Relaxed structures: La3YIn4S12

In La3YIn4S12, every In atom was replaced by B, Al or Sc. Each began in the structure of La3YIn4S12, and the atoms and the lattice relaxed within its symmetry.

La3YIn4S12 (Pm), relaxed in MS0 (VASP):
{"group": "Pm", "cell": {"a": 6.644, "b": 9.678, "c": 7.263, "beta": 90.29}, "sites": [["In", "2c", 0.5045, 0.2522, 0.5026], ["In", "2c", 0.9971, 0.2517, 0.003], ["La", "1a", 0.5387, 0, 0.8966], ["La", "1a", 0.9596, 0, 0.4013], ["La", "1b", 0.4621, 0.5, 0.1017], ["S", "1a", 0.1343, 0, 0.0411], ["S", "1a", 0.3673, 0, 0.5352], ["S", "1b", 0.6564, 0.5, 0.458], ["S", "1b", 0.8641, 0.5, 0.9427], ["S", "2c", 0.1775, 0.3173, 0.3271], ["S", "2c", 0.3112, 0.3185, 0.8119], ["S", "2c", 0.6761, 0.1898, 0.1812], ["S", "2c", 0.8198, 0.1856, 0.6854], ["Y", "1b", 0.045, 0.5, 0.6011]]}

La3YB4S12 (Pm), unstable to distortion according to a learned potential, relaxed in PBEsol (our DFT code):
{"group": "Pm", "cell": {"a": 6.011, "b": 9.968, "c": 7.36, "beta": 90.03}, "sites": [["B", "2c", 0.0755, 0.1521, 0.9878], ["B", "2c", 0.4238, 0.1498, 0.5], ["La", "1a", 0.5816, 0, 0.072], ["La", "1b", 0.5259, 0.5, 0.9676], ["La", "1b", 0.9729, 0.5, 0.4733], ["S", "1a", 0.0868, 0, 0.145], ["S", "1a", 0.3969, 0, 0.6584], ["S", "1b", 0.5432, 0.5, 0.6062], ["S", "1b", 0.9469, 0.5, 0.1129], ["S", "2c", 0.1648, 0.2325, 0.4817], ["S", "2c", 0.3309, 0.2404, 0.9932], ["S", "2c", 0.676, 0.1815, 0.3811], ["S", "2c", 0.8361, 0.1856, 0.8523], ["Y", "1a", 0.9318, 0, 0.5724]]}

La3YAl4S12 (Pm), relaxed in PBEsol (our DFT code):
{"group": "Pm", "cell": {"a": 6.296, "b": 9.14, "c": 6.866, "beta": 90.16}, "sites": [["Al", "2c", 0.5004, 0.2532, 0.5013], ["Al", "2c", 0.9994, 0.2519, 0.0022], ["La", "1a", 0.5365, 0, 0.8977], ["La", "1a", 0.9637, 0, 0.4037], ["La", "1b", 0.464, 0.5, 0.0996], ["S", "1a", 0.1005, 0, 0.0091], ["S", "1a", 0.4044, 0, 0.5024], ["S", "1b", 0.6204, 0.5, 0.4896], ["S", "1b", 0.8999, 0.5, 0.9785], ["S", "2c", 0.1813, 0.3031, 0.3227], ["S", "2c", 0.3077, 0.3018, 0.8078], ["S", "2c", 0.685, 0.2047, 0.1862], ["S", "2c", 0.8147, 0.2062, 0.6877], ["Y", "1b", 0.0334, 0.5, 0.6037]]}

La3YSc4S12 (Pm), relaxed in PBEsol (our DFT code):
{"group": "Pm", "cell": {"a": 6.414, "b": 9.476, "c": 7.113, "beta": 90.39}, "sites": [["La", "1a", 0.5358, 0, 0.901], ["La", "1a", 0.9607, 0, 0.4046], ["La", "1b", 0.4689, 0.5, 0.101], ["S", "1a", 0.1176, 0, 0.0328], ["S", "1a", 0.3855, 0, 0.5242], ["S", "1b", 0.645, 0.5, 0.4686], ["S", "1b", 0.8789, 0.5, 0.9522], ["S", "2c", 0.1708, 0.316, 0.321], ["S", "2c", 0.3176, 0.3136, 0.8082], ["S", "2c", 0.6747, 0.1956, 0.1864], ["S", "2c", 0.8206, 0.1906, 0.6905], ["Sc", "2c", 0.4992, 0.2535, 0.5014], ["Sc", "2c", 0.9995, 0.2524, 0.9998], ["Y", "1b", 0.0425, 0.5, 0.601]]}

La3YSc4S12 (Pm), relaxed in MS0 (VASP):
{"group": "Pm", "cell": {"a": 6.577, "b": 9.665, "c": 7.155, "beta": 90.28}, "sites": [["La", "1a", 0.5333, 0, 0.9081], ["La", "1a", 0.9653, 0, 0.4111], ["La", "1b", 0.4718, 0.5, 0.0939], ["S", "1a", 0.1206, 0, 0.0376], ["S", "1a", 0.3802, 0, 0.5321], ["S", "1b", 0.6445, 0.5, 0.4643], ["S", "1b", 0.878, 0.5, 0.9481], ["S", "2c", 0.1776, 0.3172, 0.3181], ["S", "2c", 0.3114, 0.3159, 0.8055], ["S", "2c", 0.6804, 0.1928, 0.1887], ["S", "2c", 0.8142, 0.1872, 0.6929], ["Sc", "2c", 0.5004, 0.2522, 0.5012], ["Sc", "2c", 0.9992, 0.2517, 0.9994], ["Y", "1b", 0.0403, 0.5, 0.5934]]}
